Relaxed point defects in Cu2HgSnTeSe3 (Cm)

Each is one defect in a periodic cell, named by the atoms that it adds and removes. Nearby atoms may have rearranged, and its site needn't be the most stable one. Unless it was free, the lattice is the bulk crystal's, which may come from another functional.

One Se vacancy (Cu12Hg6Se17Sn6Te6, charge -2), relaxed in r2SCAN+rVV10:
47
Lattice="-4.1594 -8.3806 5.8129 4.1594 -8.3806 -5.8129 8.4329 -4.1903 5.8375" pbc="T T T"
Te 4.468 -8.383 -1.564
Se 4.178 -12.555 -1.421
Cu 4.146 -10.495 -0.167
Cu 4.194 -6.271 -0.165
Cu 0.075 -14.695 -0.027
Cu 4.136 -14.504 -0.017
Cu 0.083 -1.972 0.05
Cu 8.271 -10.611 0.332
Se 6.304 -14.76 1.059
Se 2.077 -10.542 1.099
Se 2.144 -6.257 1.124
Se 10.507 -14.579 1.18
Se 10.487 -10.56 1.167
Se 2.109 -14.753 1.262
Se 6.128 -10.508 1.304
Se 6.158 -6.265 1.32
Se 2.136 -2.029 1.283
Sn 5.727 -16.796 2.716
Sn 2.006 -12.646 2.65
Hg 2.098 -8.412 2.747
Sn 1.98 -4.143 2.67
Hg 6.386 -12.81 2.811
Sn 10.55 -12.578 2.849
Sn 6.192 -8.394 2.799
Te 8.135 -16.792 4.378
Se 0.068 -12.577 4.406
Te 4.14 -12.607 4.469
Se 8.491 -12.563 4.452
Te -0.05 -8.377 4.517
Se 4.221 -8.369 4.457
Te 8.353 -8.351 4.535
Te 4.117 -4.134 4.483
Hg 3.493 -16.762 4.754
Cu 8.422 -14.627 5.702
Cu 4.318 -10.378 5.744
Cu -0.005 -10.615 5.802
Cu 8.453 -10.58 5.799
Cu 4.275 -6.365 5.756
Cu 4.121 -14.526 6.102
Se 2.183 -10.427 6.855
Se 6.331 -14.623 6.984
Se 6.352 -10.543 7.009
Hg 6.385 -16.809 8.621
Sn 6.238 -12.578 8.608
Hg 2.205 -12.351 8.639
Hg 6.265 -8.337 8.665
Se 4.292 -12.557 10.315

One Te vacancy (Cu12Hg6Se18Sn6Te5, charge -2), relaxed in r2SCAN+rVV10:
47
Lattice="-4.1594 -8.3806 5.8129 4.1594 -8.3806 -5.8129 8.4329 -4.1903 5.8375" pbc="T T T"
Sn 2.471 -8.342 -2.948
Se 4.233 -12.553 -1.442
Hg 4.953 -8.374 -1.072
Cu 8.395 -10.213 -0.171
Cu 0.039 -14.756 0.025
Cu 4.108 -14.517 -0.019
Cu 0.068 -1.974 0.033
Cu 4.346 -10.785 0.123
Cu 4.372 -5.966 0.115
Se 6.254 -14.745 1.148
Se 10.494 -14.547 1.145
Se 10.443 -10.576 1.077
Se 2.179 -10.537 1.113
Se 2.198 -6.277 1.094
Se 6.406 -10.478 1.247
Se 2.092 -14.741 1.283
Se 6.434 -6.31 1.252
Se 2.093 -2.025 1.323
Sn 2.104 -12.645 2.691
Sn 2.077 -4.165 2.674
Sn 6.098 -16.76 2.808
Hg 2.182 -8.405 2.771
Sn 6.264 -8.4 2.808
Hg 6.506 -12.689 2.888
Se 3.985 -16.706 4.235
Se 0.083 -12.576 4.363
Se 8.641 -12.58 4.396
Te 8.341 -16.782 4.481
Te 4.207 -12.559 4.517
Te -0.012 -8.391 4.501
Se 4.277 -8.375 4.476
Te 8.432 -8.352 4.527
Te 4.146 -4.159 4.518
Cu 4.326 -14.861 5.694
Cu 8.503 -14.553 5.733
Cu 8.492 -10.609 5.732
Cu -0.065 -10.634 5.82
Cu 4.266 -10.358 5.839
Cu 4.225 -6.368 5.788
Se 6.401 -14.632 6.952
Se 6.407 -10.54 6.994
Se 2.115 -10.414 6.975
Hg 6.375 -16.883 8.494
Hg 6.341 -8.267 8.543
Sn 6.289 -12.599 8.568
Hg 2.236 -12.498 8.682
Se 4.36 -12.556 10.307

One Sn vacancy (Cu12Hg6Se18Sn5Te6, charge -4), loosely relaxed in r2SCAN+rVV10:
47
Lattice="-4.1594 -8.3806 5.8129 4.1594 -8.3806 -5.8129 8.4329 -4.1903 5.8375" pbc="T T T"
Se 4.211 -12.574 -1.357
Te 4.19 -8.392 -1.32
Cu 4.222 -10.595 0.015
Cu 8.421 -10.278 -0.03
Cu 4.224 -6.18 0.009
Cu 0.009 -1.952 0.028
Cu 4.346 -14.497 0.096
Se 2.119 -14.627 1.182
Se 10.474 -14.616 1.229
Se 2.072 -10.562 1.184
Se 10.517 -10.574 1.211
Se 6.335 -10.462 1.233
Se 6.321 -6.321 1.242
Se 2.105 -6.239 1.221
Se 2.112 -2.134 1.232
Se 6.302 -14.997 1.325
Hg 6.283 -12.857 2.666
Sn 2.054 -12.612 2.8
Sn 10.401 -12.594 2.843
Sn 6.183 -8.394 2.78
Sn 2.054 -4.169 2.823
Hg 2.151 -8.446 2.863
Hg 10.326 -16.751 3.045
Hg 2.508 -16.685 3
Se 4.598 -16.768 4.425
Te 7.999 -16.777 4.354
Se 0.053 -12.555 4.471
Se 8.413 -12.6 4.504
Se 4.265 -8.369 4.531
Te 8.345 -8.366 4.543
Te 4.186 -12.555 4.556
Te -0.052 -8.356 4.59
Te 4.208 -4.19 4.553
Cu 8.417 -14.707 5.731
Cu 8.466 -18.821 5.757
Cu 4.219 -14.865 5.75
Cu 8.422 -10.601 5.832
Cu 0.129 -10.595 5.897
Cu 4.151 -10.361 5.897
Cu 4.131 -6.381 5.893
Se 6.326 -14.595 7.015
Se 6.32 -10.527 7.051
Se 2.127 -10.182 7.102
Hg 2.161 -12.288 8.498
Hg 6.385 -16.772 8.617
Sn 6.249 -12.571 8.645
Se 4.271 -12.539 10.321

One Sn vacancy (Cu12Hg6Se18Sn5Te6, charge -3, atomic moments summing to 0.8 μB), loosely relaxed in r2SCAN+rVV10:
47
Lattice="-4.1594 -8.3806 5.8129 4.1594 -8.3806 -5.8129 8.4329 -4.1903 5.8375" pbc="T T T"
Se 4.207 -12.573 -1.352
Te 4.195 -8.396 -1.321
Cu 4.219 -10.596 0.012
Cu 8.391 -10.283 -0.004
Cu 4.229 -6.19 0.003
Cu 0.018 -1.939 0.036
Cu 4.327 -14.508 0.074
Se 2.109 -14.611 1.177
Se 10.495 -14.617 1.248
Se 2.075 -10.556 1.186
Se 10.511 -10.559 1.213
Se 6.314 -10.463 1.246
Se 2.115 -6.234 1.219
Se 2.123 -2.129 1.234
Se 6.309 -14.951 1.276
Se 6.308 -6.315 1.26
Hg 6.301 -12.846 2.704
Sn 2.045 -12.598 2.8
Sn 10.408 -12.583 2.844
Sn 6.212 -8.389 2.795
Sn 2.044 -4.17 2.816
Hg 2.147 -8.432 2.855
Hg 2.488 -16.676 2.974
Hg 10.327 -16.759 3.058
Te 7.98 -16.765 4.327
Se 4.565 -16.789 4.424
Se 0.054 -12.563 4.476
Se 8.422 -12.608 4.513
Se 4.275 -8.368 4.51
Te 4.178 -12.596 4.572
Te -0.055 -8.363 4.569
Te 8.365 -8.363 4.566
Te 4.195 -4.182 4.568
Cu 8.459 -18.806 5.747
Cu 8.422 -14.719 5.741
Cu 4.198 -14.909 5.781
Cu 8.429 -10.609 5.84
Cu 0.134 -10.598 5.875
Cu 4.166 -10.374 5.869
Cu 4.172 -6.382 5.9
Se 6.325 -14.6 7.014
Se 6.323 -10.521 7.047
Se 2.143 -10.207 7.066
Hg 2.161 -12.293 8.52
Hg 6.388 -16.764 8.623
Sn 6.241 -12.567 8.632
Se 4.272 -12.529 10.323

One interstitial Se atom (Cu12Hg6Se19Sn6Te6, charge -2), loosely relaxed in r2SCAN+rVV10:
49
Lattice="-4.1594 -8.3806 5.8129 4.1594 -8.3806 -5.8129 8.4329 -4.1903 5.8375" pbc="T T T"
Hg 6.106 -8.49 -3.112
Te 3.911 -8.374 -1.45
Se 4.488 -12.624 -1.263
Cu 4.2 -10.553 -0.124
Cu 4.146 -6.219 -0.083
Cu 0.062 -14.73 -0.03
Cu 4.265 -14.593 0.059
Cu -0.011 -6.427 0.104
Te 8.043 -12.473 0.176
Cu 8.424 -9.949 0.344
Se 6.373 -6.354 0.871
Se 2.001 -2.113 1.04
Se 2.111 -10.524 1.131
Se 2.139 -14.619 1.189
Se 10.619 -10.338 1.245
Se 6.164 -9.968 1.21
Se 2.1 -6.114 1.186
Se 6.257 -14.988 1.341
Sn 10.165 -12.599 2.543
Hg 6.353 -12.316 2.605
Sn 2.033 -12.553 2.726
Hg 2.203 -8.248 2.695
Sn 6.261 -17.033 2.814
Hg -2.044 -12.459 2.899
Hg -1.661 -4.231 2.944
Sn 2.586 -4.001 2.944
Sn 6.066 -7.983 2.953
Se 4.915 -5.694 3.8
Se 4.188 -16.901 4.307
Te 4.266 -12.779 4.365
Te 8.461 -16.783 4.462
Se 0.099 -12.561 4.458
Se 8.4 -12.504 4.464
Te 0.041 -8.357 4.481
Te 8.313 -8.428 4.544
Se 4.116 -8.807 4.56
Cu 4.355 -14.978 5.689
Cu 8.466 -14.532 5.718
Cu -0.073 -10.56 5.732
Cu 4.088 -6.744 5.809
Cu 8.316 -6.207 5.797
Cu 4.246 -10.756 5.876
Se 2.041 -10.567 6.917
Se 6.376 -14.641 6.951
Se 6.301 -10.588 7.094
Se 6.316 -6.485 7.059
Hg 2.633 -12.604 8.372
Sn 6.324 -12.642 8.624
Se 4.359 -12.57 10.335

One interstitial Se atom (Cu12Hg6Se19Sn6Te6, charge -1, atomic moments summing to 0.7 μB), relaxed in r2SCAN+rVV10:
49
Lattice="-4.1594 -8.3806 5.8129 4.1594 -8.3806 -5.8129 8.4329 -4.1903 5.8375" pbc="T T T"
Hg 6.152 -8.463 -3.077
Te 3.965 -8.388 -1.413
Se 4.307 -12.624 -1.292
Cu 4.194 -10.571 -0.102
Cu 4.155 -6.229 -0.061
Cu 0.065 -14.744 -0.017
Te 7.923 -12.393 -0.037
Cu -0.003 -6.443 0.007
Cu 4.274 -14.586 0.053
Cu 0.004 -2.048 0.051
Cu 8.447 -9.918 0.321
Se 6.389 -6.35 0.882
Se 2.099 -10.549 1.13
Se 2.143 -14.634 1.192
Se 10.61 -10.372 1.248
Se 6.189 -9.995 1.203
Se 2.073 -6.213 1.156
Se 2.116 -2.201 1.178
Se 6.29 -14.941 1.313
Sn 10.261 -12.569 2.626
Hg 6.351 -12.343 2.569
Sn 2.024 -12.573 2.742
Hg 2.193 -8.334 2.729
Sn 6.246 -16.995 2.793
Hg -2.049 -12.463 2.89
Sn 6.08 -7.995 2.922
Hg -1.851 -4.218 2.861
Sn 2.351 -4.196 2.973
Se 4.771 -5.579 3.683
Se 4.209 -16.84 4.324
Te 4.265 -12.725 4.366
Se 8.382 -12.537 4.411
Te 8.415 -16.785 4.498
Se 0.087 -12.585 4.467
Te 0.052 -8.394 4.539
Te 8.304 -8.399 4.543
Se 4.16 -8.75 4.564
Cu 4.369 -14.903 5.682
Cu 8.457 -14.522 5.726
Cu 0.004 -10.611 5.783
Cu 4.132 -6.677 5.775
Cu 4.277 -10.701 5.867
Se 6.383 -14.624 6.967
Se 2.113 -10.584 6.955
Se 6.318 -6.357 7.006
Se 6.343 -10.593 7.066
Hg 2.684 -12.622 8.436
Sn 6.35 -12.628 8.641
Se 4.408 -12.608 10.392

One interstitial Se atom (Cu12Hg6Se19Sn6Te6, charge -3, atomic moments summing to 0.8 μB), loosely relaxed in r2SCAN+rVV10:
49
Lattice="-4.1594 -8.3806 5.8129 4.1594 -8.3806 -5.8129 8.4329 -4.1903 5.8375" pbc="T T T"
Hg 6.09 -8.526 -3.117
Te 3.886 -8.357 -1.477
Se 4.508 -12.608 -1.224
Cu 4.206 -10.512 -0.106
Cu 4.177 -6.209 -0.092
Cu 0.072 -14.719 -0.022
Cu 4.245 -14.6 0.067
Cu 0.011 -6.393 0.09
Te 7.968 -12.459 0.29
Cu 8.406 -9.96 0.327
Se 6.446 -6.293 0.79
Se 1.991 -2.149 1.035
Se 2.106 -10.522 1.133
Se 2.135 -14.623 1.21
Se 10.62 -10.328 1.228
Se 6.14 -9.877 1.223
Se 2.123 -6.106 1.192
Se 6.222 -15.04 1.349
Sn 10.123 -12.594 2.515
Hg 6.333 -12.288 2.599
Sn 2.042 -12.545 2.732
Hg 2.259 -8.242 2.714
Sn 6.262 -17.065 2.811
Sn 6.002 -7.921 2.887
Hg -1.628 -4.226 2.964
Sn 2.636 -4.023 2.985
Se 4.926 -5.737 3.815
Se 4.187 -16.917 4.291
Te 4.286 -12.757 4.35
Se 0.089 -12.551 4.435
Te 8.47 -16.779 4.455
Se 8.409 -12.495 4.486
Te 0.048 -8.36 4.477
Te 8.248 -8.421 4.492
Se 4.122 -8.831 4.577
Cu 4.416 -14.977 5.619
Cu 8.469 -14.531 5.715
Cu -0.073 -10.562 5.735
Cu 8.306 -6.221 5.77
Cu 4.258 -10.765 5.908
Cu 4.107 -6.785 5.865
Se 6.385 -14.651 6.948
Se 2.04 -10.6 6.925
Se 6.324 -10.586 7.103
Se 6.316 -6.502 7.064
Hg 2.617 -12.658 8.369
Sn 6.315 -12.651 8.623
Hg 6.345 -16.668 8.745
Se 4.353 -12.559 10.34

One interstitial Te atom (Cu12Hg6Se18Sn6Te7, charge -2), loosely relaxed in r2SCAN+rVV10:
49
Lattice="-4.1594 -8.3806 5.8129 4.1594 -8.3806 -5.8129 8.4329 -4.1903 5.8375" pbc="T T T"
Te 4.094 -8.263 -1.38
Se 4.387 -12.432 -1.18
Cu 8.339 -10.403 -0.096
Cu 4.141 -10.37 0.037
Cu 4.16 -6.113 0.022
Cu -0.004 -14.584 0.09
Cu 4.309 -14.283 0.3
Se 10.43 -10.582 1.128
Se 2.108 -14.462 1.249
Se 2.019 -10.499 1.157
Se 6.274 -10.378 1.166
Se 6.261 -6.305 1.177
Se 2.051 -6.202 1.16
Se 2.078 -2.237 1.164
Se 6.445 -14.639 1.321
Hg 2.045 -16.764 2.63
Sn 10.452 -12.667 2.608
Sn 6.279 -16.768 2.796
Hg -1.838 -12.71 2.773
Hg 1.773 -8.392 2.753
Sn 6.21 -8.342 2.767
Sn 2.102 -4.224 2.827
Sn 2.222 -12.463 2.904
Hg 6.4 -12.452 2.887
Hg -1.776 -4.58 3.094
Sn -2.075 -9.652 3.702
Se 4.111 -8.229 4.249
Se 4.134 -16.878 4.259
Se 8.606 -12.536 4.386
Te 8.438 -8.393 4.377
Te 8.486 -16.733 4.459
Se 0.156 -12.51 4.515
Te 4.301 -4.232 4.469
Te 4.341 -12.516 4.768
Te 0.075 -8.122 4.864
Cu 4.03 -14.942 5.619
Cu 4.098 -10.094 5.7
Cu 8.388 -14.527 5.772
Cu 8.426 -10.555 5.77
Cu 0.09 -10.505 5.849
Cu 4.323 -6.409 5.817
Cu 8.368 -6.239 5.772
Se 6.202 -15.33 6.546
Se 6.276 -9.896 6.711
Te 6.633 -12.582 7.022
Se 2.18 -10.46 7.058
Se 6.363 -6.445 7.098
Hg 2.548 -12.584 8.679
Se 4.344 -12.448 10.552

One interstitial Te atom (Cu12Hg6Se18Sn6Te7, charge -1, atomic moments summing to 0.8 μB), loosely relaxed in r2SCAN+rVV10:
49
Lattice="-4.1594 -8.3806 5.8129 4.1594 -8.3806 -5.8129 8.4329 -4.1903 5.8375" pbc="T T T"
Te 4.11 -8.272 -1.341
Se 4.368 -12.431 -1.198
Cu 8.368 -10.391 -0.097
Cu 4.18 -6.118 0.048
Cu 0.018 -14.599 0.075
Cu 4.171 -10.392 0.056
Cu 4.3 -14.312 0.231
Se 10.457 -10.588 1.123
Se 2.122 -14.494 1.226
Se 2.026 -10.502 1.152
Se 6.311 -10.38 1.166
Se 6.293 -6.323 1.185
Se 2.062 -6.229 1.185
Se 2.109 -2.232 1.18
Se 6.434 -14.659 1.268
Hg 2.051 -16.772 2.662
Sn 10.467 -12.63 2.659
Sn 6.269 -16.77 2.766
Hg -1.907 -12.79 2.835
Hg 6.384 -12.494 2.835
Hg 1.852 -8.424 2.804
Sn 6.245 -8.36 2.776
Sn 2.09 -4.231 2.825
Sn 2.123 -12.488 2.853
Hg -1.821 -4.279 3.025
Sn -2.058 -9.701 3.711
Se 4.157 -16.867 4.265
Se 4.16 -8.231 4.265
Se 8.568 -12.504 4.381
Te 8.443 -16.717 4.481
Se 0.14 -12.517 4.535
Te 8.404 -8.417 4.476
Te 4.296 -4.216 4.462
Te 4.253 -12.529 4.627
Te 0.074 -8.17 4.845
Cu 4.053 -14.908 5.601
Cu 4.113 -10.151 5.636
Cu 8.337 -14.486 5.792
Cu 4.323 -6.389 5.797
Cu 8.429 -6.183 5.766
Cu 8.356 -10.58 5.896
Cu 0.123 -10.519 5.885
Se 6.208 -15.32 6.585
Se 6.215 -9.928 6.8
Te 6.623 -12.58 7.012
Se 6.385 -6.343 7.042
Se 2.227 -10.473 7.052
Hg 2.513 -12.614 8.678
Se 4.373 -12.425 10.479

One interstitial Hg atom (Cu12Hg7Se18Sn6Te6, charge +2), relaxed in r2SCAN+rVV10:
49
Lattice="-4.1594 -8.3806 5.8129 4.1594 -8.3806 -5.8129 8.4329 -4.1903 5.8375" pbc="T T T"
Se 4.044 -12.519 -1.285
Te 4.087 -8.268 -1.215
Cu 8.38 -10.446 -0.132
Cu 4.192 -14.506 0.019
Cu 4.182 -10.513 -0.008
Cu 0.033 -10.268 -0.037
Cu 0.046 -6.344 0.004
Cu -0.042 -14.539 0.115
Cu 4.199 -5.973 0.083
Se 6.307 -10.603 1.107
Se 6.345 -6.648 1.087
Se 6.3 -14.709 1.167
Se 2.089 -14.605 1.2
Se 10.51 -14.548 1.195
Se 2.088 -10.518 1.175
Se 10.42 -10.536 1.17
Se 2.089 -6.215 1.242
Se 2.025 -2.16 1.222
Hg 4.917 -3.9 1.824
Sn 6.217 -16.751 2.756
Hg 2.067 -16.738 2.833
Sn 2.038 -12.548 2.765
Sn 10.408 -12.531 2.813
Sn 6.23 -8.686 2.793
Hg 2.16 -8.43 2.822
Hg 6.359 -12.664 2.862
Sn 1.802 -4.198 2.859
Hg 7.265 -5.267 2.999
Se 4.246 -16.816 4.4
Se 0.008 -12.503 4.371
Te 8.324 -16.653 4.523
Te 4.15 -12.633 4.542
Se 8.451 -12.488 4.484
Se 4.287 -8.398 4.455
Te 8.366 -8.337 4.546
Te 4.124 -4.278 4.451
Te 0.008 -8.322 4.557
Cu 4.39 -10.412 5.7
Cu 4.352 -14.858 5.753
Cu -0.034 -10.545 5.796
Cu 4.26 -6.447 5.836
Cu 8.419 -6.089 5.774
Se 2.257 -10.268 6.834
Se 6.384 -14.57 7.006
Se 6.383 -10.49 6.999
Hg 6.314 -16.774 8.55
Sn 6.388 -12.509 8.589
Hg 6.296 -8.345 8.589
Se 4.483 -12.361 10.436

One interstitial Hg atom (Cu12Hg7Se18Sn6Te6, charge +1, atomic moments summing to 0.7 μB), loosely relaxed in r2SCAN+rVV10:
49
Lattice="-4.1594 -8.3806 5.8129 4.1594 -8.3806 -5.8129 8.4329 -4.1903 5.8375" pbc="T T T"
Se 4.17 -12.527 -1.344
Te 4.135 -8.29 -1.245
Cu 4.238 -14.492 -0.015
Cu 4.225 -10.537 -0.045
Cu 8.417 -10.387 -0.049
Cu 0.041 -10.272 -0.016
Cu 0.036 -6.371 -0.001
Cu 4.236 -6.027 0.053
Cu 0.011 -14.569 0.16
Se 6.324 -10.627 1.122
Se 2.134 -10.518 1.147
Se 6.311 -14.689 1.188
Se 2.16 -14.599 1.203
Se 10.486 -14.591 1.249
Se 10.462 -10.551 1.2
Se 6.389 -6.616 1.19
Se 2.102 -6.261 1.197
Se 1.98 -2.16 1.163
Hg 4.91 -3.933 1.598
Sn 2.06 -12.542 2.75
Hg 2.109 -16.777 2.787
Sn 6.241 -16.721 2.783
Sn 10.432 -12.551 2.838
Sn 6.272 -8.686 2.766
Hg 2.197 -8.443 2.819
Sn 1.955 -4.221 2.792
Hg 6.322 -12.67 2.89
Hg 6.77 -5.286 3.449
Se 0.015 -12.527 4.307
Se 4.247 -16.801 4.416
Se 4.32 -8.37 4.421
Se 8.455 -12.507 4.48
Te 8.381 -8.374 4.541
Te -0.015 -8.296 4.479
Te 4.192 -4.226 4.529
Te 8.348 -16.672 4.565
Te 4.121 -12.585 4.568
Cu -0.127 -10.516 5.682
Cu 4.327 -10.347 5.741
Cu 8.329 -6.113 5.724
Cu 4.291 -14.839 5.756
Cu 4.259 -6.433 5.849
Se 2.199 -10.134 6.818
Se 6.358 -14.565 6.968
Se 6.36 -10.486 6.975
Hg 6.323 -16.736 8.531
Sn 6.287 -12.522 8.558
Hg 6.346 -8.405 8.648
Se 4.474 -12.359 10.446

One interstitial Sn atom (Cu12Hg6Se18Sn7Te6, charge +2), loosely relaxed in r2SCAN+rVV10:
49
Lattice="-4.1594 -8.3806 5.8129 4.1594 -8.3806 -5.8129 8.4329 -4.1903 5.8375" pbc="T T T"
Se 4.163 -12.594 -1.354
Te 8.178 -12.477 -1.281
Te 4.163 -8.379 -1.224
Cu 4.216 -14.535 0.008
Cu 4.155 -10.622 -0.045
Cu 0.039 -10.351 0.025
Cu 8.409 -10.282 0.042
Cu 4.295 -6.185 0.049
Cu 0.01 -14.701 0.147
Cu 0.071 -6.454 0.073
Cu 0.125 -1.908 0.106
Se 6.28 -10.639 1.094
Se 6.299 -14.701 1.185
Se 2.142 -14.617 1.21
Se 2.112 -10.558 1.204
Se 10.467 -10.564 1.237
Se 2.167 -6.26 1.184
Se 2.202 -2.145 1.184
Se 6.324 -6.451 1.262
Se 10.549 -14.67 1.438
Sn 6.247 -8.681 2.675
Sn 1.896 -4.212 2.712
Hg 2.118 -16.758 2.818
Sn 6.217 -16.691 2.813
Hg -1.953 -12.575 2.802
Sn 2.056 -12.586 2.804
Hg 2.128 -8.411 2.799
Hg 6.338 -12.649 2.913
Sn 10.437 -12.531 2.908
Sn 6.439 -6.087 4.339
Se 4.283 -8.431 4.425
Se 4.234 -16.745 4.463
Se 0.096 -12.616 4.49
Se 8.446 -12.579 4.527
Te 8.42 -8.497 4.542
Te -0.047 -8.337 4.513
Te 8.302 -16.748 4.614
Te 4.157 -12.61 4.592
Cu 0.05 -10.578 5.675
Cu 4.328 -10.376 5.763
Cu 4.225 -14.821 5.87
Cu 4.255 -6.368 5.889
Se 2.176 -10.209 6.818
Se 6.347 -14.662 7.005
Se 6.365 -10.606 6.991
Sn 6.267 -12.637 8.592
Hg 1.972 -11.997 8.563
Hg 6.287 -8.673 8.759
Se 4.318 -12.41 10.319

One interstitial Sn atom (Cu12Hg6Se18Sn7Te6, charge +1, atomic moments summing to 0.7 μB), loosely relaxed in r2SCAN+rVV10:
49
Lattice="-4.1594 -8.3806 5.8129 4.1594 -8.3806 -5.8129 8.4329 -4.1903 5.8375" pbc="T T T"
Se 4.048 -12.606 -1.309
Te 4.144 -8.328 -1.168
Cu 4.259 -14.572 0.024
Cu 4.164 -10.605 -0.032
Cu 8.439 -10.311 0.025
Cu 0.048 -10.294 0.079
Cu 0.069 -6.419 0.111
Cu 4.271 -6.065 0.12
Cu 0.152 -1.822 0.103
Cu 0.019 -14.631 0.197
Se 6.316 -10.843 1.022
Se 6.381 -14.786 1.166
Se 2.17 -14.604 1.238
Se 2.132 -10.509 1.247
Se 6.389 -6.67 1.194
Se 10.579 -14.579 1.339
Se 10.472 -10.533 1.273
Se 2.14 -6.251 1.271
Se 2.174 -2.134 1.27
Hg 5.19 -4.138 1.822
Sn 6.357 -8.88 2.704
Sn 6.248 -16.773 2.821
Sn 2.084 -12.561 2.812
Sn 1.8 -4.197 2.815
Hg 2.112 -16.717 2.877
Hg 6.367 -12.782 2.896
Sn 10.433 -12.528 2.92
Hg 2.214 -8.401 2.93
Sn 6.558 -5.896 4.062
Se 0.066 -12.572 4.421
Se 4.266 -16.749 4.471
Se 4.387 -8.404 4.45
Te 4.046 -4.096 4.475
Te 4.191 -12.592 4.599
Se 8.448 -12.536 4.555
Te -0.029 -8.396 4.57
Te 8.329 -16.691 4.651
Te 8.435 -8.39 4.685
Cu 0.087 -10.622 5.832
Cu 4.387 -10.366 5.777
Cu 4.359 -6.346 5.789
Cu 4.308 -14.811 5.852
Se 2.284 -10.281 6.923
Se 6.363 -14.593 7.062
Se 6.385 -10.569 7.053
Hg 6.346 -16.727 8.653
Sn 6.256 -12.577 8.675
Hg 6.234 -8.486 8.667
Se 4.329 -12.364 10.387

Te in place of one Cu atom (Cu11Hg6Se18Sn6Te7, charge +3), loosely relaxed in r2SCAN+rVV10:
48
Lattice="-4.1594 -8.3806 5.8129 4.1594 -8.3806 -5.8129 8.4329 -4.1903 5.8375" pbc="T T T"
Hg 6.278 -8.491 -3.011
Se 4.276 -12.521 -1.343
Te 4.123 -8.318 -1.312
Cu 4.501 -14.507 -0.08
Cu 4.175 -10.525 -0.058
Cu 8.184 -10.334 -0.097
Cu -0.006 -6.489 0.049
Cu 4.217 -6.162 0.014
Te -0.048 -14.898 0.147
Cu 0.007 -2.138 0.059
Cu 0.049 -10.265 0.161
Se 10.505 -14.645 1.239
Se 2.153 -10.477 1.232
Se 6.202 -10.42 1.214
Se 6.31 -6.39 1.16
Se 2.112 -6.232 1.165
Se 2.146 -2.185 1.159
Se 6.449 -14.721 1.273
Se 2.528 -14.555 1.277
Se 10.068 -10.436 1.365
Hg 6.132 -4.207 2.653
Sn 6.148 -16.804 2.777
Sn 10.373 -12.625 2.844
Sn 2.092 -12.481 2.847
Hg 6.29 -12.527 2.836
Sn 6.218 -8.38 2.801
Hg -1.91 -4.25 2.801
Sn 2.055 -4.208 2.764
Hg 2.172 -8.295 2.852
Hg -2.003 -12.357 2.977
Se 4.219 -16.724 4.476
Se 0.111 -12.58 4.491
Se 8.406 -12.629 4.497
Se 4.269 -8.352 4.479
Te 4.157 -4.194 4.547
Te 8.384 -16.589 4.576
Te 4.19 -12.551 4.624
Te 8.343 -8.488 4.568
Te -0.009 -8.38 4.576
Cu 4.246 -14.784 5.826
Cu 0.093 -10.604 5.812
Cu 4.282 -10.309 5.795
Cu 4.307 -6.394 5.801
Se 6.324 -14.609 7.021
Se 6.322 -10.526 7.034
Se 2.198 -10.416 6.975
Sn 6.346 -12.563 8.606
Se 4.225 -12.949 10.113

Te in place of one Cu atom (Cu11Hg6Se18Sn6Te7, charge +1), loosely relaxed in r2SCAN+rVV10:
48
Lattice="-4.1594 -8.3806 5.8129 4.1594 -8.3806 -5.8129 8.4329 -4.1903 5.8375" pbc="T T T"
Se 4.275 -12.49 -1.432
Te 4.116 -8.286 -1.409
Cu 4.663 -14.498 -0.266
Cu 8.175 -10.362 -0.161
Cu 4.148 -10.501 -0.103
Cu 0.002 -10.384 0.017
Cu 4.148 -6.138 -0.033
Se 6.25 -6.429 1.117
Se 2.058 -6.281 1.132
Se 2.04 -2.168 1.104
Se 6.536 -14.743 1.218
Se 10.516 -14.666 1.244
Te 0.275 -14.566 1.182
Se 2.104 -10.554 1.157
Se 6.183 -10.456 1.152
Se 2.987 -14.618 1.433
Se 10.013 -10.484 1.387
Sn 6.201 -8.426 2.749
Sn 2.056 -4.223 2.687
Sn 6.261 -16.827 2.806
Sn 2.004 -12.579 2.799
Hg 6.19 -12.591 2.807
Sn 10.274 -12.629 2.804
Hg 2.147 -8.419 2.78
Hg 2.289 -16.972 2.853
Hg -2.095 -12.447 3.014
Se 4.245 -8.373 4.426
Te 4.201 -4.2 4.445
Se 4.314 -16.701 4.537
Se 8.334 -12.654 4.487
Te -0.035 -8.365 4.484
Se 0.059 -12.495 4.562
Te 4.117 -12.492 4.611
Te 8.249 -8.393 4.614
Te 8.39 -16.842 4.703
Cu 4.369 -6.39 5.731
Cu 8.372 -6.09 5.733
Cu 8.403 -10.659 5.774
Cu 4.249 -10.279 5.842
Cu 4.243 -14.701 5.858
Cu 0.021 -10.512 5.85
Se 6.329 -14.662 7.044
Se 6.331 -10.564 7.021
Se 2.13 -10.421 6.984
Hg 2.231 -12.669 8.503
Sn 6.225 -12.607 8.605
Hg 6.353 -8.492 8.675
Se 4.242 -12.522 10.196
